Relaxed structures from a DFT study of Hf(MeCp)2Me(OMe) adsorbed on Ru(0001), with a full layer of H in fcc hollows

They can include metastable forms and reference structures, such as a clean host or a free molecule. Learned potentials proposed many of the starting structures, and made any amorphous part.

A slab (C14H45HfORu100), relaxed in rev-vdW-DF2 with the first 50 atoms held:
161
Lattice="13.5565 0 0 -6.7782 11.7403 0 0 0 31.1643" pbc="T T F"
Ru 0 1.565 5.027
Ru 2.711 1.565 5.027
Ru 5.423 1.565 5.027
Ru 8.134 1.565 5.027
Ru 10.845 1.565 5.027
Ru -1.356 3.914 5.027
Ru 1.356 3.914 5.027
Ru 4.066 3.914 5.027
Ru 6.778 3.914 5.027
Ru 9.49 3.914 5.027
Ru -2.711 6.262 5.027
Ru 0 6.262 5.027
Ru 2.711 6.262 5.027
Ru 5.423 6.262 5.027
Ru 8.134 6.262 5.027
Ru -4.066 8.609 5.027
Ru -1.356 8.609 5.027
Ru 1.356 8.609 5.027
Ru 4.066 8.609 5.027
Ru 6.778 8.609 5.027
Ru -5.423 10.958 5.027
Ru -2.711 10.958 5.027
Ru 0 10.958 5.027
Ru 2.711 10.958 5.027
Ru 5.423 10.958 5.027
Ru 1.356 0.783 7.164
Ru 4.066 0.783 7.164
Ru 6.778 0.783 7.164
Ru 9.49 0.783 7.164
Ru 12.2 0.783 7.164
Ru 0 3.131 7.164
Ru 2.711 3.131 7.164
Ru 5.423 3.131 7.164
Ru 8.134 3.131 7.164
Ru 10.845 3.131 7.164
Ru -1.356 5.479 7.164
Ru 1.356 5.479 7.164
Ru 4.066 5.479 7.164
Ru 6.778 5.479 7.164
Ru 9.49 5.479 7.164
Ru -2.711 7.827 7.164
Ru 0 7.827 7.164
Ru 2.711 7.827 7.164
Ru 5.423 7.827 7.164
Ru 8.134 7.827 7.164
Ru -4.066 10.175 7.164
Ru -1.356 10.175 7.164
Ru 1.356 10.175 7.164
Ru 4.066 10.175 7.164
Ru 6.778 10.175 7.164
Ru 0.003 1.564 9.284
Ru 2.715 1.564 9.284
Ru 5.425 1.563 9.282
Ru 8.136 1.563 9.282
Ru 10.847 1.564 9.284
Ru -1.353 3.912 9.284
Ru 1.359 3.912 9.284
Ru 4.07 3.912 9.285
Ru 6.781 3.912 9.286
Ru 9.493 3.911 9.283
Ru -2.708 6.261 9.281
Ru 0.003 6.26 9.284
Ru 2.714 6.261 9.282
Ru 5.426 6.26 9.286
Ru 8.135 6.259 9.284
Ru -4.063 8.608 9.282
Ru -1.353 8.608 9.285
Ru 1.359 8.608 9.285
Ru 4.069 8.608 9.282
Ru 6.781 8.608 9.284
Ru -5.42 10.956 9.283
Ru -2.708 10.957 9.283
Ru 0.003 10.956 9.285
Ru 2.714 10.956 9.285
Ru 5.425 10.956 9.283
Ru 1.357 0.782 11.405
Ru 4.068 0.782 11.405
Ru 6.779 0.784 11.405
Ru 9.491 0.782 11.406
Ru 12.202 0.782 11.406
Ru 0.001 3.13 11.405
Ru 2.713 3.13 11.406
Ru 5.423 3.131 11.406
Ru 8.136 3.128 11.405
Ru 10.847 3.13 11.405
Ru -1.354 5.479 11.405
Ru 1.357 5.479 11.406
Ru 4.068 5.477 11.405
Ru 6.779 5.479 11.409
Ru 9.492 5.478 11.403
Ru -2.712 7.826 11.405
Ru 0.001 7.826 11.407
Ru 2.713 7.825 11.407
Ru 5.425 7.827 11.406
Ru 8.134 7.825 11.405
Ru -4.064 10.175 11.402
Ru -1.355 10.174 11.406
Ru 1.356 10.174 11.406
Ru 4.068 10.175 11.407
Ru 6.778 10.174 11.402
H 0.001 0.007 12.446
H 2.708 -0.001 12.448
H 5.422 0 12.449
H 8.133 0 12.448
H 10.845 -0.001 12.45
H 1.355 2.347 12.449
H 4.067 2.347 12.449
H 12.2 2.347 12.449
H -2.71 4.698 12.446
H -0.001 4.698 12.449
H 2.71 4.697 12.449
H 5.397 4.679 12.441
H 8.162 4.678 12.435
H -1.355 7.043 12.448
H 1.356 7.045 12.45
H 4.073 7.044 12.45
H 9.481 7.04 12.448
H 6.777 7.083 12.442
H -5.414 9.384 12.427
H -2.713 9.395 12.447
H 5.42 9.389 12.45
H 9.488 2.349 12.45
H 6.779 2.357 12.451
H -0.002 9.392 12.451
H 2.712 9.392 12.45
H 7.089 5.514 14.171
H 9.559 5.414 14.543
H 7.049 10.1 14.483
H 5.517 6.193 14.663
H -3.115 8.098 14.652
H -4.748 10.195 14.766
C 6.414 5.669 15.032
H 4.736 8.39 15.114
C 7.852 9.851 15.202
H 6.097 4.671 15.38
H -1.64 7.508 15.449
O 7.885 8.478 15.451
C 9.526 5.602 15.615
C -2.683 7.822 15.625
C 4.601 8.827 16.117
H 4.931 9.874 16.073
H -5.886 10.429 16.128
C -3.464 6.721 16.27
H -2.661 8.722 16.256
H 3.52 8.824 16.328
H 8.394 3.827 16.387
C 8.909 4.763 16.59
Hf 7.548 6.912 16.557
H 4.506 6.004 16.987
C 5.353 8.065 17.167
C 5.201 6.684 17.474
C -3.783 6.601 17.652
C 9.08 5.369 17.851
C 6.358 8.572 18.035
H 6.723 9.598 18.044
H -3.483 7.301 18.43
C 6.098 6.346 18.519
H 8.729 4.982 18.804
C 6.824 7.518 18.863
H 6.205 5.365 18.974
H 7.585 7.6 19.635

A slab (C14H45HfORu100), relaxed in vdW-DF2 with the first 50 atoms held:
161
Lattice="13.9732 0 0 -6.9866 12.1011 0 0 0 32.1222" pbc="T T F"
Ru 0 1.613 5.181
Ru 2.795 1.613 5.181
Ru 5.589 1.613 5.181
Ru 8.384 1.613 5.181
Ru 11.178 1.613 5.181
Ru -1.398 4.034 5.181
Ru 1.398 4.034 5.181
Ru 4.191 4.034 5.181
Ru 6.986 4.034 5.181
Ru 9.782 4.034 5.181
Ru -2.795 6.455 5.181
Ru 0 6.455 5.181
Ru 2.795 6.455 5.181
Ru 5.589 6.455 5.181
Ru 8.384 6.455 5.181
Ru -4.191 8.874 5.181
Ru -1.398 8.874 5.181
Ru 1.398 8.874 5.181
Ru 4.191 8.874 5.181
Ru 6.986 8.874 5.181
Ru -5.589 11.295 5.181
Ru -2.795 11.295 5.181
Ru 0 11.295 5.181
Ru 2.795 11.295 5.181
Ru 5.589 11.295 5.181
Ru 1.398 0.807 7.384
Ru 4.191 0.807 7.384
Ru 6.986 0.807 7.384
Ru 9.782 0.807 7.384
Ru 12.575 0.807 7.384
Ru 0 3.227 7.384
Ru 2.795 3.227 7.384
Ru 5.589 3.227 7.384
Ru 8.384 3.227 7.384
Ru 11.178 3.227 7.384
Ru -1.398 5.647 7.384
Ru 1.398 5.647 7.384
Ru 4.191 5.647 7.384
Ru 6.986 5.647 7.384
Ru 9.782 5.647 7.384
Ru -2.795 8.068 7.384
Ru 0 8.068 7.384
Ru 2.795 8.068 7.384
Ru 5.589 8.068 7.384
Ru 8.384 8.068 7.384
Ru -4.191 10.487 7.384
Ru -1.398 10.487 7.384
Ru 1.398 10.487 7.384
Ru 4.191 10.487 7.384
Ru 6.986 10.487 7.384
Ru 0.002 1.612 9.569
Ru 2.798 1.612 9.569
Ru 5.592 1.611 9.568
Ru 8.386 1.611 9.568
Ru 11.181 1.612 9.57
Ru -1.395 4.032 9.569
Ru 1.4 4.032 9.57
Ru 4.195 4.032 9.57
Ru 6.989 4.032 9.57
Ru 9.784 4.032 9.569
Ru -2.791 6.453 9.567
Ru 0.003 6.453 9.57
Ru 2.797 6.453 9.568
Ru 5.592 6.452 9.57
Ru 8.386 6.452 9.568
Ru -4.188 8.872 9.566
Ru -1.394 8.873 9.57
Ru 1.4 8.873 9.57
Ru 4.194 8.873 9.568
Ru 6.989 8.873 9.569
Ru -5.587 11.293 9.568
Ru -2.791 11.293 9.568
Ru 0.003 11.293 9.57
Ru 2.797 11.293 9.571
Ru 5.591 11.293 9.568
Ru 1.397 0.807 11.756
Ru 4.192 0.806 11.756
Ru 6.987 0.808 11.756
Ru 9.781 0.807 11.757
Ru 12.576 0.806 11.757
Ru 0 3.227 11.756
Ru 2.795 3.227 11.757
Ru 5.589 3.228 11.757
Ru 8.384 3.225 11.756
Ru 11.179 3.227 11.757
Ru -1.397 5.647 11.757
Ru 1.397 5.648 11.757
Ru 4.192 5.646 11.756
Ru 6.986 5.647 11.752
Ru 9.782 5.649 11.755
Ru -2.797 8.067 11.755
Ru 0 8.068 11.758
Ru 2.796 8.067 11.758
Ru 5.589 8.07 11.756
Ru 8.384 8.065 11.754
Ru -4.188 10.488 11.75
Ru -1.398 10.488 11.757
Ru 1.397 10.487 11.757
Ru 4.193 10.487 11.758
Ru 6.983 10.488 11.752
H 0.001 0.003 12.777
H 2.791 0.002 12.777
H 5.587 0.001 12.778
H 8.382 0.001 12.778
H 11.177 0 12.779
H 1.395 2.42 12.778
H 4.191 2.42 12.778
H 6.986 2.427 12.781
H 9.779 2.422 12.78
H 12.574 2.42 12.778
H -2.797 4.845 12.778
H -0.002 4.843 12.778
H 2.792 4.842 12.779
H 5.57 4.829 12.769
H 8.404 4.83 12.766
H -1.397 7.26 12.777
H 1.397 7.262 12.779
H 4.195 7.261 12.78
H 6.985 7.29 12.762
H 9.774 7.256 12.779
H -2.797 9.682 12.777
H -0.004 9.681 12.78
H 2.794 9.682 12.779
H 5.588 9.68 12.783
H 8.384 9.676 12.751
H 7.314 5.725 14.71
H 7.59 10.507 15.029
H 9.879 5.484 15.11
H -3.035 8.144 15.094
H -4.612 10.419 15.106
H 5.83 6.578 15.159
C 6.677 6.007 15.555
C -5.537 10.177 15.642
H 4.942 8.838 15.678
H -1.605 7.46 15.87
O 8.359 8.779 15.881
H 6.278 5.082 15.986
C -2.607 7.862 16.058
C 9.86 5.73 16.162
H 5.48 10.34 16.438
C 4.996 9.38 16.628
H -5.548 10.739 16.583
H -2.496 8.769 16.657
C -3.468 6.843 16.761
H 3.969 9.583 16.944
H 8.628 4.073 17.031
Hf 7.911 7.253 17.047
C 9.195 4.979 17.183
H 4.77 6.585 17.592
C 5.739 8.594 17.683
C 5.505 7.233 18.043
C -3.784 6.811 18.153
C 9.412 5.637 18.415
C 6.786 9.071 18.523
H 7.203 10.067 18.499
H -3.429 7.516 18.891
C 6.399 6.875 19.089
H 9.051 5.319 19.381
C 7.201 8.016 19.385
H 6.448 5.915 19.58
H 7.965 8.08 20.144
